Relaxed structures: Fd-3m Si(110) on Pmc21 AlGaN2(100) [wurtzite (11-20)]

4 cells of Si(110) on 3 of AlGaN2(100), with [001] along [010]; the film is strained by +0.1% and −0.6% in the plane and +0.2% along its normal. The learned potential PET-MAD placed the film on the substrate, for up to three pairs of terminations. DFT then relaxed up to 6 Å on each side of the interface, with the rest of the substrate held and the rest of the film rigid, and the same atoms of each slab alone.

The strained slab of Fd-3m Si(110) alone (H8Si96), relaxed in r2SCAN+rVV10:
104
Lattice="0 5.4351 0 -15.2632 0 0 0 0 35.84" pbc="T T F"
Si -13.638 3.648 6.652
Si -9.822 3.648 6.652
Si -6.006 3.648 6.651
Si -2.19 3.648 6.652
Si -11.73 2.52 7.357
Si -7.914 2.52 7.357
Si -4.098 2.52 7.357
Si -0.282 2.52 7.357
Si -13.637 4.805 8.729
Si -9.821 4.806 8.729
Si -6.005 4.805 8.729
Si -2.189 4.805 8.729
Si -11.729 0.72 8.796
Si -7.913 0.72 8.796
Si -4.097 0.72 8.796
Si -0.281 0.72 8.796
Si -11.729 2.125 10.712
Si -7.914 2.125 10.712
Si -4.098 2.125 10.712
Si -0.281 2.125 10.712
Si -13.637 3.494 10.69
Si -9.821 3.494 10.69
Si -6.006 3.494 10.69
Si -2.19 3.494 10.69
Si -11.729 0.758 12.632
Si -7.914 0.758 12.632
Si -4.098 0.758 12.632
Si -0.282 0.758 12.632
Si -13.637 4.829 12.632
Si -9.822 4.829 12.632
Si -6.006 4.829 12.632
Si -2.19 4.829 12.632
Si -11.729 2.111 14.556
Si -7.914 2.111 14.556
Si -4.098 2.111 14.556
Si -0.282 2.111 14.556
Si -13.637 3.476 14.556
Si -9.822 3.476 14.556
Si -6.006 3.476 14.556
Si -2.19 3.476 14.556
Si -11.729 0.758 16.48
Si -7.914 0.758 16.48
Si -4.098 0.758 16.48
Si -0.282 0.758 16.48
Si -13.637 4.829 16.48
Si -9.822 4.829 16.48
Si -6.006 4.829 16.48
Si -2.19 4.829 16.48
Si -11.729 2.111 18.404
Si -7.914 2.111 18.404
Si -4.098 2.111 18.404
Si -0.282 2.111 18.404
Si -13.637 3.476 18.404
Si -9.822 3.476 18.404
Si -6.006 3.476 18.404
Si -2.19 3.476 18.404
Si -11.729 0.758 20.328
Si -7.914 0.758 20.328
Si -4.098 0.758 20.328
Si -0.282 0.758 20.328
Si -13.637 4.829 20.328
Si -9.822 4.829 20.328
Si -6.006 4.829 20.328
Si -2.19 4.829 20.328
Si -11.729 2.111 22.252
Si -7.914 2.111 22.252
Si -4.098 2.111 22.252
Si -0.282 2.111 22.252
Si -13.637 3.476 22.252
Si -9.822 3.476 22.252
Si -6.006 3.476 22.252
Si -2.19 3.476 22.252
Si -11.725 0.759 24.168
Si -7.91 0.759 24.168
Si -4.094 0.759 24.168
Si -0.278 0.759 24.168
Si -13.634 4.833 24.167
Si -9.819 4.833 24.167
Si -6.003 4.833 24.167
Si -2.187 4.833 24.167
Si -11.723 2.119 26.082
Si -7.908 2.119 26.082
Si -4.092 2.119 26.082
Si -0.276 2.119 26.082
Si -13.63 3.479 26.083
Si -9.815 3.479 26.083
Si -5.999 3.479 26.083
Si -2.183 3.479 26.083
Si -11.722 0.756 27.984
Si -7.906 0.756 27.984
Si -4.09 0.756 27.984
Si -0.274 0.756 27.984
Si -13.63 4.848 27.985
Si -9.815 4.848 27.985
Si -5.999 4.848 27.985
Si -2.183 4.848 27.985
H -11.722 1.626 29.2
H -7.906 1.626 29.2
H -4.09 1.626 29.2
H -0.275 1.626 29.2
H -13.626 3.976 29.2
H -9.81 3.976 29.2
H -5.995 3.976 29.2
H -2.179 3.976 29.2

The interface (Al36Ga36H8N72Si96), relaxed in r2SCAN+rVV10:
248
Lattice="0 5.4351 0 -15.2632 0 0 0 0 56" pbc="T T F"
N -14.648 0.947 7.371
N -9.56 0.947 7.371
N -4.472 0.947 7.371
N -12.105 4.485 7.371
N -7.017 4.485 7.371
N -1.93 4.485 7.371
Ga -12.839 0.736 7.551
Ga -7.752 0.736 7.551
Ga -2.664 0.736 7.551
Ga -10.296 4.695 7.551
Ga -5.208 4.695 7.551
Ga -0.12 4.695 7.551
Al -15.259 1.836 8.879
N -12.06 1.845 8.903
Al -10.171 1.836 8.879
N -6.972 1.845 8.903
Al -5.084 1.836 8.879
N -1.884 1.845 8.903
N -14.607 3.588 8.904
Al -12.718 3.597 8.877
N -9.519 3.588 8.904
Al -7.631 3.597 8.877
N -4.431 3.588 8.904
Al -2.543 3.597 8.877
Ga -12.723 0.906 10.504
Ga -7.635 0.906 10.504
Ga -2.547 0.906 10.504
N -14.685 0.953 10.481
N -9.597 0.953 10.481
N -4.509 0.953 10.481
N -12.142 4.481 10.48
Ga -10.18 4.528 10.504
N -7.054 4.481 10.48
Ga -5.092 4.528 10.504
N -1.966 4.481 10.48
Ga -0.004 4.528 10.504
N -12.069 1.85 12.054
Al -10.177 1.818 12.055
N -6.981 1.85 12.054
Al -5.09 1.818 12.055
N -1.894 1.85 12.054
Al -0.002 1.818 12.055
N -14.614 3.585 12.054
Al -12.722 3.617 12.055
N -9.526 3.585 12.054
Al -7.634 3.617 12.055
N -4.438 3.585 12.054
Al -2.546 3.617 12.055
N -14.683 0.944 13.623
Ga -12.722 0.915 13.623
N -9.595 0.944 13.623
Ga -7.634 0.915 13.623
N -4.507 0.944 13.623
Ga -2.546 0.915 13.623
N -12.139 4.491 13.623
Ga -10.178 4.52 13.623
N -7.051 4.491 13.623
Ga -5.09 4.52 13.623
N -1.963 4.491 13.623
Ga -0.002 4.52 13.623
Al -10.176 1.816 15.194
Al -5.088 1.816 15.194
Al 0 1.816 15.194
N -12.064 1.854 15.194
N -6.976 1.854 15.194
N -1.889 1.854 15.194
N -14.608 3.581 15.194
Al -12.72 3.619 15.194
N -9.52 3.581 15.194
Al -7.632 3.619 15.194
N -4.433 3.581 15.194
Al -2.544 3.619 15.194
N -14.683 0.944 16.765
Ga -12.722 0.915 16.765
N -9.595 0.944 16.765
Ga -7.634 0.915 16.765
N -4.507 0.944 16.765
Ga -2.546 0.915 16.765
N -12.139 4.491 16.765
Ga -10.178 4.52 16.765
N -7.051 4.491 16.765
Ga -5.09 4.52 16.765
N -1.963 4.491 16.765
Ga -0.002 4.52 16.765
Al -10.176 1.816 18.335
Al -5.088 1.816 18.335
Al 0 1.816 18.335
N -12.064 1.854 18.335
N -6.976 1.854 18.335
N -1.889 1.854 18.335
N -14.608 3.581 18.335
Al -12.72 3.619 18.335
N -9.52 3.581 18.335
Al -7.632 3.619 18.335
N -4.433 3.581 18.335
Al -2.544 3.619 18.335
N -14.681 0.945 19.9
Ga -12.717 0.907 19.893
N -9.593 0.936 19.89
Ga -7.628 0.914 19.893
Ga -2.552 0.912 19.913
N -4.496 0.952 19.923
N -12.13 4.493 19.891
Ga -10.165 4.52 19.904
N -7.041 4.498 19.89
Ga -5.09 4.522 19.935
N -1.963 4.485 19.919
Ga -0.005 4.528 19.893
N -6.974 1.862 21.411
Al -12.716 3.604 21.44
Al -15.256 1.836 21.46
N -12.063 1.846 21.459
Al -10.168 1.813 21.454
Al -5.097 1.828 21.508
N -1.883 1.828 21.518
N -14.605 3.599 21.462
N -9.515 3.578 21.474
Al -7.611 3.626 21.471
Al -2.549 3.599 21.48
N -4.433 3.61 21.557
Ga -12.69 0.891 23.013
N -9.644 0.924 23.007
N -14.645 0.995 23.014
Ga -7.661 0.962 23.028
N -12.157 4.465 22.994
Ga -10.2 4.511 23.028
Ga -15.191 4.58 23.015
N -7.07 4.565 23.009
Ga -2.523 0.848 23.08
N -4.445 0.97 23.095
N -1.877 4.437 23.06
Ga -5.124 4.57 23.16
N -6.974 2.037 24.347
Al -2.41 3.437 24.525
Al -10.166 1.732 24.63
Al -15.065 1.877 24.637
Al -5.206 1.916 24.6
Al -12.601 3.638 24.633
Al -7.739 3.631 24.558
N -14.55 3.701 24.634
N -12.133 1.734 24.692
N -9.695 3.56 24.665
N -1.718 1.704 24.753
N -4.242 3.608 24.762
Si -13.233 1.039 26.034
Si -1.73 0.444 26.115
Si -10.69 4.293 26.086
Si -14.823 4.663 26.132
Si -3.851 4.492 26.329
Si -9.224 0.62 26.533
Si -5.404 0.672 26.616
Si -7.281 4.784 26.571
Si -14.922 3.244 28.114
Si -1.558 1.774 28.156
Si -12.987 1.915 28.195
Si -11.059 3.241 28.207
Si -3.419 3.2 28.252
Si -7.313 3.285 28.35
Si -9.208 1.893 28.431
Si -5.376 1.97 28.477
Si -13.028 0.531 30.134
Si -14.925 4.555 30.128
Si -11.126 4.594 30.15
Si -1.53 0.524 30.166
Si -7.291 4.605 30.248
Si -3.423 4.596 30.169
Si -9.205 0.494 30.262
Si -5.361 0.491 30.254
Si -13.004 1.875 32.113
Si -9.188 1.875 32.113
Si -5.372 1.875 32.113
Si -1.557 1.875 32.113
Si -14.912 3.24 32.113
Si -11.096 3.24 32.113
Si -7.28 3.24 32.113
Si -3.465 3.24 32.113
Si -13.004 0.522 34.037
Si -9.188 0.522 34.037
Si -5.372 0.522 34.037
Si -1.557 0.522 34.037
Si -14.912 4.592 34.037
Si -11.096 4.592 34.037
Si -7.28 4.592 34.037
Si -3.465 4.592 34.037
Si -13.004 1.875 35.961
Si -9.188 1.875 35.961
Si -5.372 1.875 35.961
Si -1.557 1.875 35.961
Si -14.912 3.24 35.961
Si -11.096 3.24 35.961
Si -7.28 3.24 35.961
Si -3.465 3.24 35.961
Si -13.004 0.522 37.885
Si -9.188 0.522 37.885
Si -5.372 0.522 37.885
Si -1.557 0.522 37.885
Si -14.912 4.592 37.885
Si -11.096 4.592 37.885
Si -7.28 4.592 37.885
Si -3.465 4.592 37.885
Si -13.004 1.875 39.809
Si -9.188 1.875 39.809
Si -5.372 1.875 39.809
Si -1.557 1.875 39.809
Si -14.912 3.24 39.809
Si -11.096 3.24 39.809
Si -7.28 3.24 39.809
Si -3.465 3.24 39.809
Si -13.004 0.522 41.733
Si -9.188 0.522 41.733
Si -5.372 0.522 41.733
Si -1.557 0.522 41.733
Si -14.912 4.592 41.733
Si -11.096 4.592 41.733
Si -7.28 4.592 41.733
Si -3.465 4.592 41.733
Si -13.001 1.879 43.648
Si -9.185 1.879 43.648
Si -5.37 1.879 43.648
Si -1.554 1.879 43.648
Si -14.908 3.24 43.649
Si -11.092 3.24 43.649
Si -7.276 3.24 43.649
Si -3.461 3.24 43.649
Si -12.997 0.526 45.565
Si -9.181 0.526 45.565
Si -5.366 0.526 45.565
Si -1.55 0.526 45.565
Si -14.906 4.6 45.563
Si -11.09 4.6 45.563
Si -7.274 4.6 45.563
Si -3.459 4.6 45.563
Si -12.997 1.894 47.467
Si -9.181 1.894 47.467
Si -5.365 1.894 47.467
Si -1.55 1.894 47.467
Si -14.904 3.237 47.466
Si -11.088 3.237 47.466
Si -7.273 3.237 47.466
Si -3.457 3.237 47.466
H -12.993 1.022 48.681
H -9.177 1.022 48.681
H -5.361 1.022 48.681
H -1.546 1.022 48.681
H -14.905 4.107 48.681
H -11.089 4.107 48.681
H -7.273 4.107 48.681
H -3.457 4.107 48.681
